Relaxed crystal structures

AuTaO3 (R3c), relaxed in r2SCAN+rVV10:
{"group": "R3c", "cell": {"a": 5.455, "c": 14.065}, "sites": [["Au", "6a", 0, 0, 0.258], ["Ta", "6a", 0, 0, 0.0122], ["O", "18b", 0.098, 0.3348, 0.0909]]}

AuTaO3 (P2/m), relaxed in r2SCAN+rVV10:
{"group": "P2/m", "cell": {"a": 6.166, "b": 3.109, "c": 3.853, "beta": 105.05}, "sites": [["Ta", "1a", 0, 0, 0], ["Au", "1h", 0.5, 0.5, 0.5], ["O", "1c", 0, 0, 0.5], ["O", "2n", 0.2163, 0.5, 0.0899]]}

TiSnO3 (R-3c), relaxed in r2SCAN+rVV10:
{"group": "R-3c", "cell": {"a": 5.527, "c": 13.433}, "sites": [["Sn", "6a", 0, 0, 0.25], ["Ti", "6b", 0, 0, 0], ["O", "18e", 0.4514, 0, 0.25]]}

HgTiO3 (R-3), relaxed in r2SCAN+rVV10:
{"group": "R-3", "cell": {"a": 5.291, "c": 15.119}, "sites": [["Hg", "6c", 0, 0, 0.3696], ["Ti", "6c", 0, 0, 0.152], ["O", "18f", 0.3229, 0.0527, 0.2391]]}

AgNbO3 (Pbcm), relaxed in r2SCAN+rVV10:
{"group": "Pbcm", "cell": {"a": 5.546, "b": 5.609, "c": 15.548}, "sites": [["Ag", "4d", 0.7616, 0.2212, 0.75], ["Ag", "4c", 0.7578, 0.25, 0.5], ["Nb", "8e", 0.7438, 0.72, 0.625], ["O", "4d", 0.6915, 0.7717, 0.75], ["O", "4c", 0.811, 0.75, 0.5], ["O", "8e", 0.4594, 0.5417, 0.6096], ["O", "8e", 0.9587, 0.4648, 0.6404]]}

TiGeO3 (R3m), relaxed in r2SCAN+rVV10:
{"group": "R3m", "cell": {"a": 5.494, "c": 6.927}, "sites": [["Ti", "3a", 0, 0, 0], ["Ge", "3a", 0, 0, 0.4124], ["O", "9b", 0.177, 0.823, 0.8901]]}
